Relaxed crystal structures

SmZrF7 (P21/c), relaxed in r2SCAN:
{"group": "P2_1/c", "cell": {"a": 9.145, "b": 5.726, "c": 12.312, "beta": 117.97}, "sites": [["Sm", "4e", 0.1862, 0.2423, 0.2663], ["Zr", "4e", 0.273, 0.745, 0.0441], ["F", "4e", 0.0253, 0.7391, 0.9428], ["F", "4e", 0.0339, 0.5872, 0.733], ["F", "4e", 0.2554, 0.5419, 0.1721], ["F", "4e", 0.269, 0.0201, 0.1444], ["F", "4e", 0.2798, 0.0477, 0.4542], ["F", "4e", 0.2861, 0.5416, 0.4193], ["F", "4e", 0.4785, 0.2316, 0.3613]]}

ZrF4 (C2/c), relaxed in r2SCAN:
{"group": "C2/c", "cell": {"a": 11.825, "b": 9.977, "c": 7.729, "beta": 126.16}, "sites": [["Zr", "4e", 0, 0.7859, 0.25], ["Zr", "8f", 0.2053, 0.4287, 0.3329], ["F", "4d", 0.25, 0.25, 0.5], ["F", "4e", 0, 0.3932, 0.25], ["F", "8f", 0.2121, 0.5293, 0.1063], ["F", "8f", 0.1183, 0.6206, 0.2827], ["F", "8f", 0.1094, 0.2925, 0.0754], ["F", "8f", 0.3767, 0.3465, 0.3497], ["F", "8f", 0.3828, 0.5541, 0.5444]]}

SmZr2F11 (Ibam), relaxed in r2SCAN:
{"group": "Ibam", "cell": {"a": 7.772, "b": 10.007, "c": 10.786}, "sites": [["Sm", "4a", 0, 0, 0.25], ["Zr", "8j", 0.365, 0.1812, 0], ["F", "4d", 0.5, 0, 0], ["F", "8j", 0.1292, 0.2817, 0], ["F", "16k", 0.2318, 0.0758, 0.1309], ["F", "16k", 0.3979, 0.3169, 0.1385]]}

Zr3F11 (C2), relaxed in r2SCAN:
{"group": "C2", "cell": {"a": 12.006, "b": 9.896, "c": 7.772, "beta": 127.47}, "sites": [["Zr", "2a", 0, 0.8, 0], ["Zr", "2b", 0, 0.2191, 0.5], ["Zr", "4c", 0.1981, 0.4416, 0.0816], ["Zr", "4c", 0.797, 0.5826, 0.4172], ["F", "4c", 0.2748, 0.2663, 0.2575], ["F", "2a", 0, 0.3952, 0], ["F", "2b", 0, 0.6154, 0.5], ["F", "4c", 0.2288, 0.5303, 0.8739], ["F", "4c", 0.7915, 0.4833, 0.6463], ["F", "4c", 0.1191, 0.6333, 0.0267], ["F", "4c", 0.8853, 0.3922, 0.4734], ["F", "4c", 0.1221, 0.2982, 0.8383], ["F", "4c", 0.8978, 0.7222, 0.6769], ["F", "4c", 0.6272, 0.6666, 0.3955], ["F", "4c", 0.3887, 0.5405, 0.2935], ["F", "4c", 0.6135, 0.4581, 0.2028]]}

Zr3F11 (C2), relaxed in r2SCAN:
{"group": "C2", "cell": {"a": 11.804, "b": 9.913, "c": 7.723, "beta": 125.68}, "sites": [["Zr", "2a", 0, 0.76, 0], ["Zr", "2b", 0, 0.1825, 0.5], ["Zr", "4c", 0.1991, 0.3978, 0.0773], ["Zr", "4c", 0.7969, 0.5434, 0.4187], ["F", "4c", 0.2544, 0.2248, 0.2666], ["F", "2a", 0, 0.3554, 0], ["F", "2b", 0, 0.5834, 0.5], ["F", "4c", 0.1999, 0.5125, 0.8578], ["F", "4c", 0.8012, 0.4484, 0.658], ["F", "4c", 0.88, 0.3509, 0.4596], ["F", "4c", 0.1028, 0.2605, 0.8195], ["F", "4c", 0.8921, 0.6767, 0.6898], ["F", "4c", 0.3651, 0.3054, 0.0773], ["F", "4c", 0.6263, 0.6232, 0.4086], ["F", "4c", 0.3779, 0.5222, 0.2885], ["F", "4c", 0.6221, 0.4247, 0.2095]]}

ZrF3 (P4/n), relaxed in r2SCAN:
{"group": "P4/n", "origin": 2, "cell": {"a": 5.196, "c": 7.277}, "sites": [["Zr", "2c", 0.25, 0.25, 0.1428], ["Zr", "2c", 0.25, 0.25, 0.5209], ["F", "4d", 0, 0, 0], ["F", "8g", 0.5578, 0.4204, 0.3466]]}

Sm2Zr3F16 (P422), relaxed in r2SCAN:
{"group": "P422", "cell": {"a": 5.212, "c": 9.96}, "sites": [["Zr", "1a", 0, 0, 0], ["Zr", "2g", 0, 0, 0.2814], ["Sm", "1c", 0.5, 0.5, 0], ["Sm", "1d", 0.5, 0.5, 0.5], ["F", "8p", 0.303, 0.1701, 0.1209], ["F", "8p", 0.1815, 0.3023, 0.37]]}

ZrF3 (P4/ncc), relaxed in r2SCAN:
{"group": "P4/ncc", "origin": 2, "cell": {"a": 5.178, "c": 14.161}, "sites": [["Zr", "4c", 0.25, 0.25, 0.1821], ["Zr", "4c", 0.25, 0.25, 0.9885], ["F", "8f", 0.0642, 0.9358, 0.25], ["F", "16g", 0.5593, 0.4194, 0.0789]]}

Zr7F26 (Ibam), relaxed in r2SCAN:
{"group": "Ibam", "cell": {"a": 7.725, "b": 9.901, "c": 25.576}, "sites": [["Zr", "4a", 0, 0, 0.25], ["Zr", "8h", 0, 0, 0.0519], ["Zr", "16k", 0.3629, 0.1819, 0.1505], ["F", "8i", 0, 0.5, 0.1474], ["F", "16k", 0.1287, 0.2835, 0.1526], ["F", "16k", 0.2299, 0.0731, 0.2056], ["F", "16k", 0.4006, 0.3231, 0.2084], ["F", "16k", 0.2226, 0.0787, 0.0959], ["F", "16k", 0.3991, 0.3266, 0.095], ["F", "8j", 0.0743, 0.1596, 0], ["F", "8j", 0.7955, 0.0574, 0]]}

Zr5F16 (P4/nnc), relaxed in r2SCAN:
{"group": "P4/nnc", "origin": 2, "cell": {"a": 5.102, "c": 18.741}, "sites": [["Zr", "2b", 0.25, 0.25, 0.75], ["Zr", "4e", 0.25, 0.25, 0.1397], ["Zr", "4e", 0.25, 0.25, 0.9928], ["F", "16k", 0.0534, 0.9268, 0.188], ["F", "16k", 0.5626, 0.4194, 0.0599]]}

Zr5F16 (P4/nnc), relaxed in HSE06:
{"group": "P4/nnc", "origin": 2, "cell": {"a": 5.099, "c": 18.935}, "sites": [["Zr", "2b", 0.25, 0.25, 0.75], ["Zr", "4e", 0.25, 0.25, 0.1389], ["Zr", "4e", 0.25, 0.25, 0.9943], ["F", "16k", 0.0486, 0.9316, 0.1882], ["F", "16k", 0.5603, 0.4227, 0.0595]]}

ZrF4 (P42/m), relaxed in r2SCAN:
{"group": "P4_2/m", "cell": {"a": 7.917, "c": 7.73}, "sites": [["Zr", "8k", 0.1826, 0.3196, 0.2301], ["F", "4j", 0.3284, 0.2914, 0], ["F", "4j", 0.0383, 0.3356, 0], ["F", "4j", 0.1813, 0.3046, 0.5], ["F", "4i", 0, 0.5, 0.2983], ["F", "8k", 0.9364, 0.2032, 0.2869], ["F", "8k", 0.4404, 0.2886, 0.3072]]}
